Relaxed structures from a DFT study of the reaction Mg* + ZrCl4(g) → [1 Zr in Mg's place, with 2 Cl adsorbed]* + MgCl2(g) at a top Mg atom (originally bonded to 5 O) on bare MgO(100)

They can include metastable forms and reference structures, such as a clean host or a free molecule. Learned potentials proposed many of the starting structures, and made any amorphous part.

A slab (Cl2Mg47O48Zr), relaxed in r2SCAN+rVV10 with the first 32 atoms held:
98
Lattice="11.8655 0 0 0 11.8655 0 0 0 25" pbc="T T F"
O 1.464 1.476 6
O 4.431 1.476 6
O 7.397 1.476 6
O 10.364 1.476 6
Mg 2.948 2.96 6.04
Mg 5.915 2.96 6.04
Mg 8.881 2.96 6.04
Mg 11.847 2.96 6.04
O 1.464 4.442 6
O 4.431 4.442 6
O 7.397 4.442 6
O 10.364 4.442 6
Mg 2.948 5.926 6.04
Mg 5.915 5.926 6.04
Mg 8.881 5.926 6.04
Mg 11.847 5.926 6.04
O 1.464 7.408 6
O 4.431 7.408 6
O 7.397 7.408 6
O 10.364 7.408 6
Mg 2.948 8.892 6.04
Mg 5.915 8.892 6.04
Mg 8.881 8.892 6.04
Mg 11.847 8.892 6.04
O 1.464 10.375 6
O 4.431 10.375 6
O 7.397 10.375 6
O 10.364 10.375 6
Mg 2.948 11.859 6.04
Mg 5.915 11.859 6.04
Mg 8.881 11.859 6.04
Mg 11.847 11.859 6.04
Mg 1.462 1.469 8.104
Mg 4.445 1.481 8.114
Mg 7.384 1.481 8.114
Mg 10.367 1.469 8.104
O 2.932 2.959 8.098
O 8.897 2.959 8.098
O 11.847 2.959 8.117
Mg 1.461 4.45 8.104
Mg 4.445 4.438 8.114
Mg 7.384 4.438 8.114
Mg 10.367 4.45 8.104
O 2.949 5.923 8.124
O 5.914 5.921 8.144
O 8.88 5.923 8.124
O 11.847 5.928 8.115
Mg 1.467 7.413 8.118
Mg 4.439 7.401 8.133
Mg 7.39 7.401 8.132
Mg 10.362 7.413 8.118
O 2.951 8.892 8.124
O 5.914 8.892 8.133
O 8.878 8.892 8.124
O 11.847 8.892 8.118
Mg 1.467 10.371 8.118
Mg 4.439 10.383 8.133
Mg 7.39 10.383 8.133
Mg 10.362 10.371 8.118
O 2.949 11.861 8.124
O 5.914 11.863 8.145
O 8.88 11.861 8.124
O 11.847 11.856 8.115
O 5.914 2.959 8.167
Mg 2.864 2.959 10.147
Mg 8.964 2.959 10.147
O 1.461 1.472 10.225
O 4.41 1.549 10.17
O 7.418 1.549 10.17
O 10.368 1.472 10.226
Mg 11.847 2.959 10.195
O 1.46 4.447 10.226
O 4.41 4.37 10.17
O 7.418 4.37 10.17
O 10.368 4.447 10.226
Mg 2.929 5.941 10.204
Mg 8.899 5.94 10.203
Mg 11.847 5.932 10.198
O 1.461 7.409 10.234
O 4.421 7.401 10.248
O 7.407 7.401 10.248
O 10.368 7.409 10.234
Mg 2.945 8.892 10.212
Mg 5.914 8.891 10.216
Mg 8.884 8.892 10.212
Mg 11.847 8.892 10.203
O 1.461 10.375 10.234
O 4.421 10.382 10.248
O 7.408 10.382 10.248
O 10.368 10.375 10.234
Mg 2.929 11.844 10.204
Mg 8.9 11.844 10.203
Mg 11.847 11.852 10.198
Mg 5.915 5.978 10.362
Mg 5.915 11.804 10.362
Zr 5.914 2.959 10.703
Cl 5.913 1.218 12.664
Cl 5.914 4.694 12.666

A slab (Cl2Mg47O48Zr), relaxed in r2SCAN+rVV10 with the first 32 atoms held:
98
Lattice="11.8655 0 0 0 11.8655 0 0 0 25" pbc="T T F"
O 1.464 1.476 6
O 4.431 1.476 6
O 7.397 1.476 6
O 10.364 1.476 6
Mg 2.948 2.96 6.04
Mg 5.915 2.96 6.04
Mg 8.881 2.96 6.04
Mg 11.847 2.96 6.04
O 1.464 4.442 6
O 4.431 4.442 6
O 7.397 4.442 6
O 10.364 4.442 6
Mg 2.948 5.926 6.04
Mg 5.915 5.926 6.04
Mg 8.881 5.926 6.04
Mg 11.847 5.926 6.04
O 1.464 7.408 6
O 4.431 7.408 6
O 7.397 7.408 6
O 10.364 7.408 6
Mg 2.948 8.892 6.04
Mg 5.915 8.892 6.04
Mg 8.881 8.892 6.04
Mg 11.847 8.892 6.04
O 1.464 10.375 6
O 4.431 10.375 6
O 7.397 10.375 6
O 10.364 10.375 6
Mg 2.948 11.859 6.04
Mg 5.915 11.859 6.04
Mg 8.881 11.859 6.04
Mg 11.847 11.859 6.04
O 2.952 0 8.127
O 5.915 0.004 8.135
O 8.877 0 8.128
Mg 1.461 1.468 8.114
Mg 4.423 1.465 8.111
Mg 7.405 1.465 8.111
Mg 10.368 1.468 8.114
O 2.956 2.958 8.134
O 8.872 2.959 8.134
O 11.847 2.956 8.122
Mg 1.461 4.451 8.11
Mg 4.438 4.477 8.124
Mg 7.391 4.477 8.124
Mg 10.367 4.452 8.11
O 2.938 5.907 8.112
O 5.914 5.908 8.123
O 8.891 5.907 8.112
O 11.847 5.922 8.114
Mg 1.466 7.415 8.114
Mg 4.451 7.416 8.12
Mg 7.378 7.416 8.12
Mg 10.362 7.415 8.114
O 2.935 8.903 8.105
O 5.914 8.902 8.11
O 8.894 8.903 8.105
O 11.847 8.894 8.112
Mg 4.44 10.344 8.132
Mg 7.388 10.344 8.132
Mg 1.465 10.367 8.115
Mg 10.364 10.367 8.115
O 11.847 11.862 8.118
O 5.914 2.96 8.215
O 4.359 7.405 10.12
O 7.469 7.405 10.121
O 1.466 1.471 10.238
O 4.441 1.49 10.234
O 7.387 1.49 10.234
O 10.363 1.471 10.238
Mg 2.856 2.962 10.197
Mg 8.971 2.962 10.197
Mg 11.847 2.962 10.202
O 1.463 4.445 10.232
O 10.365 4.445 10.232
Mg 11.847 5.939 10.2
Mg 2.921 5.97 10.195
Mg 8.908 5.97 10.195
O 1.448 7.411 10.223
O 10.381 7.411 10.223
Mg 2.949 8.881 10.201
Mg 8.879 8.881 10.202
Mg 11.847 8.888 10.201
O 1.458 10.374 10.229
O 4.419 10.385 10.249
O 7.41 10.385 10.249
O 10.371 10.374 10.229
Mg 2.923 11.82 10.208
Mg 5.915 11.752 10.203
Mg 8.907 11.82 10.208
Mg 11.848 11.844 10.203
O 4.433 4.418 10.27
O 7.395 4.419 10.27
Mg 5.914 8.848 10.447
Zr 5.914 2.974 10.546
Mg 5.916 6.13 10.459
Cl 5.915 7.51 12.646
Cl 5.912 2.843 12.959

A slab (Cl2Mg47O48Zr), relaxed in r2SCAN+rVV10 with the first 32 atoms held:
98
Lattice="11.8655 0 0 0 11.8655 0 0 0 25" pbc="T T F"
O 1.464 1.476 6
O 4.431 1.476 6
O 7.397 1.476 6
O 10.364 1.476 6
Mg 2.948 2.96 6.04
Mg 5.915 2.96 6.04
Mg 8.881 2.96 6.04
Mg 11.847 2.96 6.04
O 1.464 4.442 6
O 4.431 4.442 6
O 7.397 4.442 6
O 10.364 4.442 6
Mg 2.948 5.926 6.04
Mg 5.915 5.926 6.04
Mg 8.881 5.926 6.04
Mg 11.847 5.926 6.04
O 1.464 7.408 6
O 4.431 7.408 6
O 7.397 7.408 6
O 10.364 7.408 6
Mg 2.948 8.892 6.04
Mg 5.915 8.892 6.04
Mg 8.881 8.892 6.04
Mg 11.847 8.892 6.04
O 1.464 10.375 6
O 4.431 10.375 6
O 7.397 10.375 6
O 10.364 10.375 6
Mg 2.948 11.859 6.04
Mg 5.915 11.859 6.04
Mg 8.881 11.859 6.04
Mg 11.847 11.859 6.04
Mg 1.474 1.483 8.128
Mg 4.432 1.477 8.105
Mg 7.38 1.477 8.103
Mg 10.365 1.472 8.113
O 2.941 2.961 8.13
O 8.882 2.978 8.115
O 11.841 2.96 8.124
Mg 1.472 4.438 8.123
Mg 4.432 4.425 8.103
Mg 7.38 4.425 8.122
Mg 10.367 4.449 8.112
O 2.951 5.927 8.121
O 5.934 5.927 8.114
O 8.868 5.914 8.14
O 11.843 5.928 8.119
Mg 1.466 7.41 8.119
Mg 4.427 7.41 8.113
Mg 7.404 7.412 8.112
Mg 10.367 7.412 8.121
O 2.95 8.892 8.12
O 5.916 8.887 8.124
O 8.883 8.888 8.118
O 11.847 8.892 8.118
Mg 1.465 10.375 8.117
Mg 4.439 10.384 8.128
Mg 7.393 10.383 8.123
Mg 10.365 10.376 8.119
O 2.946 11.857 8.122
O 5.916 11.852 8.13
O 8.882 11.862 8.12
O 11.847 11.86 8.119
O 5.913 2.958 8.165
O 4.437 1.481 10.138
O 7.405 1.559 10.116
O 4.515 4.451 10.117
O 1.458 1.469 10.242
O 10.356 1.476 10.232
Mg 8.935 2.957 10.175
Mg 11.84 2.96 10.204
O 10.349 4.449 10.237
O 1.452 4.46 10.225
Mg 2.938 5.937 10.21
Mg 8.904 5.949 10.218
Mg 11.852 5.933 10.204
Mg 5.913 5.981 10.175
O 1.466 7.412 10.233
O 4.431 7.402 10.232
O 7.404 7.394 10.237
O 10.367 7.412 10.239
Mg 2.945 8.891 10.206
Mg 5.915 8.886 10.204
Mg 8.888 8.897 10.203
Mg 11.851 8.895 10.204
O 1.461 10.372 10.232
O 4.424 10.369 10.242
O 7.416 10.363 10.225
O 10.367 10.376 10.233
Mg 2.925 11.835 10.203
Mg 8.892 11.849 10.209
Mg 11.846 11.856 10.205
Mg 2.854 2.981 10.349
Mg 5.936 11.766 10.346
O 7.343 4.388 10.353
Zr 5.823 2.869 10.7
Cl 6.273 1.034 12.624
Cl 3.979 3.314 12.623

A slab (Cl2Mg47O48Zr), relaxed in r2SCAN+rVV10 with the first 32 atoms held:
98
Lattice="11.8655 0 0 0 11.8655 0 0 0 25" pbc="T T F"
O 1.464 1.476 6
O 4.431 1.476 6
O 7.397 1.476 6
O 10.364 1.476 6
Mg 2.948 2.96 6.04
Mg 5.915 2.96 6.04
Mg 8.881 2.96 6.04
Mg 11.847 2.96 6.04
O 1.464 4.442 6
O 4.431 4.442 6
O 7.397 4.442 6
O 10.364 4.442 6
Mg 2.948 5.926 6.04
Mg 5.915 5.926 6.04
Mg 8.881 5.926 6.04
Mg 11.847 5.926 6.04
O 1.464 7.408 6
O 4.431 7.408 6
O 7.397 7.408 6
O 10.364 7.408 6
Mg 2.948 8.892 6.04
Mg 5.915 8.892 6.04
Mg 8.881 8.892 6.04
Mg 11.847 8.892 6.04
O 1.464 10.375 6
O 4.431 10.375 6
O 7.397 10.375 6
O 10.364 10.375 6
Mg 2.948 11.859 6.04
Mg 5.915 11.859 6.04
Mg 8.881 11.859 6.04
Mg 11.847 11.859 6.04
O 5.915 0 8.13
Mg 1.438 1.487 8.13
Mg 4.413 1.47 8.109
Mg 7.415 1.469 8.108
Mg 10.391 1.486 8.13
O 2.966 2.959 8.129
O 8.862 2.959 8.129
O 11.847 2.959 8.103
Mg 1.438 4.432 8.13
Mg 4.413 4.449 8.108
Mg 7.415 4.449 8.108
Mg 10.391 4.432 8.13
O 2.961 5.929 8.118
O 5.914 5.919 8.13
O 8.867 5.929 8.118
O 11.847 5.935 8.114
Mg 1.455 7.407 8.12
Mg 4.421 7.414 8.112
Mg 7.408 7.414 8.112
Mg 10.373 7.407 8.12
O 2.95 8.892 8.118
O 5.914 8.892 8.122
O 8.878 8.892 8.118
O 11.847 8.892 8.114
Mg 1.455 10.377 8.12
Mg 4.421 10.37 8.112
Mg 7.408 10.37 8.112
Mg 10.373 10.377 8.119
O 11.847 11.849 8.113
O 2.961 11.855 8.118
O 8.868 11.855 8.118
O 5.914 2.959 8.204
Mg 11.848 0.011 10.231
O 1.493 1.441 10.186
O 10.335 1.442 10.189
O 4.453 1.486 10.239
O 7.375 1.486 10.239
Mg 2.818 2.959 10.222
Mg 9.009 2.959 10.22
O 4.453 4.433 10.239
O 7.375 4.433 10.239
O 1.494 4.477 10.186
O 10.335 4.476 10.189
Mg 11.847 5.907 10.232
Mg 2.907 5.954 10.203
Mg 5.914 6.018 10.192
Mg 8.921 5.954 10.203
O 1.463 7.419 10.23
O 4.428 7.408 10.234
O 7.4 7.408 10.234
O 10.366 7.418 10.229
Mg 2.932 8.892 10.206
Mg 5.914 8.892 10.203
Mg 8.896 8.892 10.206
Mg 11.847 8.892 10.208
O 1.463 10.366 10.229
O 4.428 10.376 10.234
O 7.4 10.376 10.234
O 10.366 10.366 10.229
Mg 2.907 11.831 10.203
Mg 5.914 11.766 10.192
Mg 8.921 11.83 10.203
Zr 5.914 2.959 10.545
Mg 11.848 2.959 10.508
Cl 0.006 2.964 12.839
Cl 5.911 2.96 12.956
